Relaxed structures from a DFT study of Al(CH3)Cl adsorbed on Al-terminated γ-TiAl(110)

They can include metastable forms and reference structures, such as a clean host or a free molecule. Learned potentials proposed many of the starting structures, and made any amorphous part.

A slab (Al49CClH3Ti36), relaxed in rev-vdW-DF2 with the first 48 atoms held:
90
Lattice="12.1905 0 0 -4.0635 11.2331 0 0 0 25" pbc="T T F"
Al 0 1.404 6
Al 4.064 1.404 6
Al 8.127 1.404 6
Al 0 4.212 6
Al 4.064 4.212 6
Al 8.127 4.212 6
Al 0 7.021 6
Al 4.064 7.021 6
Al 8.127 7.021 6
Al 0 9.829 6
Al 4.064 9.829 6
Al 8.127 9.829 6
Ti 2.032 0 7.404
Ti 6.095 0 7.404
Ti 10.159 0 7.404
Ti 2.032 2.808 7.404
Ti 6.095 2.808 7.404
Ti 10.159 2.808 7.404
Ti -2.032 5.617 7.404
Ti 2.032 5.617 7.404
Ti 6.095 5.617 7.404
Ti -2.032 8.425 7.404
Ti 2.032 8.425 7.404
Ti 6.095 8.425 7.404
Al 0 1.404 8.808
Al 4.064 1.404 8.808
Al 8.127 1.404 8.808
Al 0 4.212 8.808
Al 4.064 4.212 8.808
Al 8.127 4.212 8.808
Al 0 7.021 8.808
Al 4.064 7.021 8.808
Al 8.127 7.021 8.808
Al 0 9.829 8.808
Al 4.064 9.829 8.808
Al 8.127 9.829 8.808
Ti 2.032 0 10.212
Ti 6.095 0 10.212
Ti 10.159 0 10.212
Ti 2.032 2.808 10.212
Ti 6.095 2.808 10.212
Ti 10.159 2.808 10.212
Ti -2.032 5.617 10.212
Ti 2.032 5.617 10.212
Ti 6.095 5.617 10.212
Ti -2.032 8.425 10.212
Ti 2.032 8.425 10.212
Ti 6.095 8.425 10.212
Al 0.003 1.413 11.628
Al 4.066 1.407 11.639
Al 8.122 1.391 11.639
Al 0.003 4.213 11.629
Al 4.063 4.224 11.644
Al 8.123 4.204 11.634
Al -0.001 7.024 11.636
Al 8.132 7.006 11.623
Al 0.001 9.833 11.633
Al 4.063 9.817 11.637
Al 8.133 9.835 11.617
Al 4.055 7.031 11.657
Ti 2.012 0.017 13.035
Ti 2.037 2.829 13.046
Ti 10.151 2.798 13.034
Ti -2.026 5.604 13.04
Ti -2.064 8.42 13.011
Ti 6.179 8.417 13.039
Ti 6.127 11.226 13.036
Ti 6.097 2.797 13.055
Ti 2.008 5.644 13.078
Ti 6.11 5.622 13.063
Ti 1.972 8.427 13.103
Ti 2.034 11.211 13.066
Al -0.019 4.193 14.346
Al 4.146 9.822 14.32
Al -0.091 9.851 14.347
Al 0.003 1.415 14.357
Al 4.048 1.404 14.367
Al 8.141 1.383 14.364
Al 4.068 4.228 14.379
Al 8.137 4.201 14.365
Al 4.119 7.043 14.37
Al 8.165 7.007 14.376
Al 8.149 9.835 14.367
Al -0.138 7.002 14.502
Al 1.976 8.469 15.765
Cl 0.256 7.088 16.814
H 3.547 9.877 17.316
C 2.715 9.169 17.458
H 1.921 9.687 18.021
H 3.079 8.34 18.086

A slab (Al49CClH3Ti36), relaxed in rev-vdW-DF2 with the first 48 atoms held:
90
Lattice="12.1905 0 0 -4.0635 11.2331 0 0 0 25" pbc="T T F"
Al 0 1.404 6
Al 4.064 1.404 6
Al 8.127 1.404 6
Al 0 4.212 6
Al 4.064 4.212 6
Al 8.127 4.212 6
Al 0 7.021 6
Al 4.064 7.021 6
Al 8.127 7.021 6
Al 0 9.829 6
Al 4.064 9.829 6
Al 8.127 9.829 6
Ti 2.032 0 7.404
Ti 6.095 0 7.404
Ti 10.159 0 7.404
Ti 2.032 2.808 7.404
Ti 6.095 2.808 7.404
Ti 10.159 2.808 7.404
Ti -2.032 5.617 7.404
Ti 2.032 5.617 7.404
Ti 6.095 5.617 7.404
Ti -2.032 8.425 7.404
Ti 2.032 8.425 7.404
Ti 6.095 8.425 7.404
Al 0 1.404 8.808
Al 4.064 1.404 8.808
Al 8.127 1.404 8.808
Al 0 4.212 8.808
Al 4.064 4.212 8.808
Al 8.127 4.212 8.808
Al 0 7.021 8.808
Al 4.064 7.021 8.808
Al 8.127 7.021 8.808
Al 0 9.829 8.808
Al 4.064 9.829 8.808
Al 8.127 9.829 8.808
Ti 2.032 0 10.212
Ti 6.095 0 10.212
Ti 10.159 0 10.212
Ti 2.032 2.808 10.212
Ti 6.095 2.808 10.212
Ti 10.159 2.808 10.212
Ti -2.032 5.617 10.212
Ti 2.032 5.617 10.212
Ti 6.095 5.617 10.212
Ti -2.032 8.425 10.212
Ti 2.032 8.425 10.212
Ti 6.095 8.425 10.212
Al 0.008 1.42 11.623
Al 4.059 1.401 11.635
Al 0.003 4.221 11.635
Al 4.065 4.219 11.629
Al 8.121 4.194 11.642
Al 0.001 7.024 11.638
Al 4.068 7.034 11.637
Al 8.124 7.005 11.629
Al 0 9.825 11.633
Al 4.067 9.842 11.637
Al 8.132 9.822 11.617
Al 8.116 1.393 11.658
Ti 2 0.004 13.011
Ti 10.244 0.009 13.04
Ti 2.046 2.825 13.04
Ti 2.041 5.648 13.043
Ti 6.095 5.598 13.043
Ti 10.149 5.603 13.048
Ti -2.063 8.407 13.037
Ti 6.129 8.428 13.036
Ti 6.056 2.78 13.076
Ti 10.179 2.799 13.066
Ti 2.044 8.451 13.065
Ti 1.969 11.23 13.103
Al -0.094 9.805 14.345
Al 4.151 9.836 14.322
Al 0.045 1.421 14.376
Al 8.178 1.379 14.369
Al 0.019 4.227 14.362
Al 4.046 4.239 14.353
Al 8.121 4.185 14.373
Al -0.017 7.026 14.36
Al 4.087 7.044 14.363
Al 8.123 7 14.364
Al 8.146 9.824 14.367
Al 3.924 1.421 14.505
Al 1.972 11.175 15.764
Cl 4.322 1.331 16.816
H 3.517 9.738 17.313
C 2.701 10.463 17.456
H 1.898 9.962 18.021
H 7.146 0.051 18.083

A slab (Al49CClH3Ti36), relaxed in rev-vdW-DF2 with the first 48 atoms held:
90
Lattice="12.1905 0 0 -4.0635 11.2331 0 0 0 25" pbc="T T F"
Al 0 1.404 6
Al 4.064 1.404 6
Al 8.127 1.404 6
Al 0 4.212 6
Al 4.064 4.212 6
Al 8.127 4.212 6
Al 0 7.021 6
Al 4.064 7.021 6
Al 8.127 7.021 6
Al 0 9.829 6
Al 4.064 9.829 6
Al 8.127 9.829 6
Ti 2.032 0 7.404
Ti 6.095 0 7.404
Ti 10.159 0 7.404
Ti 2.032 2.808 7.404
Ti 6.095 2.808 7.404
Ti 10.159 2.808 7.404
Ti -2.032 5.617 7.404
Ti 2.032 5.617 7.404
Ti 6.095 5.617 7.404
Ti -2.032 8.425 7.404
Ti 2.032 8.425 7.404
Ti 6.095 8.425 7.404
Al 0 1.404 8.808
Al 4.064 1.404 8.808
Al 8.127 1.404 8.808
Al 0 4.212 8.808
Al 4.064 4.212 8.808
Al 8.127 4.212 8.808
Al 0 7.021 8.808
Al 4.064 7.021 8.808
Al 8.127 7.021 8.808
Al 0 9.829 8.808
Al 4.064 9.829 8.808
Al 8.127 9.829 8.808
Ti 2.032 0 10.212
Ti 6.095 0 10.212
Ti 10.159 0 10.212
Ti 2.032 2.808 10.212
Ti 6.095 2.808 10.212
Ti 10.159 2.808 10.212
Ti -2.032 5.617 10.212
Ti 2.032 5.617 10.212
Ti 6.095 5.617 10.212
Ti -2.032 8.425 10.212
Ti 2.032 8.425 10.212
Ti 6.095 8.425 10.212
Al -0.006 1.385 11.643
Al 4.066 1.413 11.635
Al 8.129 1.41 11.629
Al -0.003 4.196 11.629
Al 4.064 4.216 11.638
Al 8.132 4.226 11.637
Al 0.005 7.013 11.617
Al 4.063 7.017 11.633
Al 8.13 7.034 11.637
Al 0.008 9.845 11.623
Al 4.059 9.825 11.635
Al 8.116 9.818 11.658
Ti 6.11 0.017 13.039
Ti 2.022 2.795 13.048
Ti 6.105 2.84 13.042
Ti 10.158 2.789 13.043
Ti -1.998 5.62 13.036
Ti 2.001 5.599 13.037
Ti -1.946 8.434 13.04
Ti 2 8.428 13.011
Ti 6.108 5.643 13.065
Ti 6.033 8.422 13.104
Ti -2.011 11.224 13.066
Ti 6.055 11.204 13.077
Al 3.97 6.997 14.345
Al 8.215 7.028 14.322
Al -0.005 1.377 14.373
Al 4.082 1.419 14.362
Al 8.109 1.431 14.353
Al -0.004 4.191 14.364
Al 4.047 4.218 14.36
Al 8.151 4.236 14.363
Al 0.019 7.016 14.368
Al 0.045 9.845 14.376
Al 8.179 9.805 14.369
Al 3.923 9.846 14.504
Al 6.037 8.371 15.764
Cl 4.318 9.755 16.816
H 7.592 6.947 17.314
C 6.772 7.667 17.457
H 5.972 7.163 18.024
H 7.149 8.493 18.08
